Relaxed point defects in Pd3Te4 (C2/m)

Each is one defect in a periodic cell, named by the atoms that it adds and removes. Nearby atoms may have rearranged, and its site needn't be the most stable one. Unless it was free, the lattice is the bulk crystal's, which may come from another functional.

One interstitial Cl atom (ClPd30Te40), relaxed in r2SCAN with the lattice free:
71
Lattice="-3.0329 10.3533 -5.9531 -0.0006 20.7068 0.0001 19.7605 -20.7063 11.9481" pbc="T T T"
Pd -0.628 10.387 -4.457
Pd -0.653 14.505 -4.509
Pd -0.649 18.686 -4.507
Pd -0.625 22.805 -4.457
Pd -0.673 26.948 -4.44
Te 0.016 8.334 -2.863
Te -0.028 12.487 -2.852
Te -0.025 20.706 -2.852
Te 0.015 24.858 -2.862
Te -0.602 16.596 -2.83
Te 1.945 2.083 -0.293
Te 2.036 6.242 -0.322
Te 1.947 10.4 -0.292
Te 1.912 14.518 -0.251
Te 1.905 18.671 -0.249
Pd -0.032 4.099 -0.096
Pd -0.026 8.383 -0.099
Te 4.961 0.047 0.237
Te 4.996 4.165 0.197
Te 5.003 8.317 0.195
Te 4.963 12.437 0.239
Te 4.871 16.596 0.268
Pd 9.394 -2.029 1.694
Pd 9.468 2.098 1.661
Pd 9.468 10.386 1.663
Pd 9.396 14.513 1.694
Te 6.892 -2.019 2.809
Te 6.936 2.134 2.798
Te 7.51 6.243 2.776
Te 6.933 10.352 2.797
Te 6.892 14.505 2.808
Cl 4.97 6.243 2.949
Te 10.282 4.12 3.249
Te 10.133 -4.111 3.259
Te 10.166 0.03 3.257
Te 10.276 8.364 3.252
Te 10.167 12.455 3.258
Pd 13.797 6.243 4.334
Pd 7.581 -4.112 4.386
Pd 7.535 0.034 4.402
Pd 7.532 12.452 4.402
Pd 7.561 4.152 4.455
Pd 7.556 8.333 4.453
Te 11.979 -6.171 5.828
Te 11.982 -2.052 5.83
Te 11.869 2.065 5.841
Te 11.865 10.418 5.839
Te 14.992 -4.111 5.945
Te 11.676 6.242 5.949
Pd 16.519 6.244 5.932
Pd 10.034 -8.2 5.962
Pd 10.149 -4.109 5.961
Pd 10.036 -0.021 5.962
Pd 9.973 4.099 5.995
Pd 9.967 8.383 5.998
Te 14.8 -8.289 6.053
Te 14.803 0.065 6.054
Te 14.689 4.183 6.065
Te 14.686 8.302 6.063
Pd 12.871 -4.111 7.56
Te 16.536 -14.464 8.635
Te 16.502 -10.324 8.637
Te 16.387 -6.233 8.645
Te 16.392 -1.989 8.641
Te 16.501 2.102 8.636
Pd 17.273 -16.547 10.2
Pd 17.274 -12.382 10.2
Pd 17.201 -8.255 10.232
Pd 17.2 0.033 10.23
Pd 19.667 -8.199 11.885
Pd 19.664 -0.021 11.885
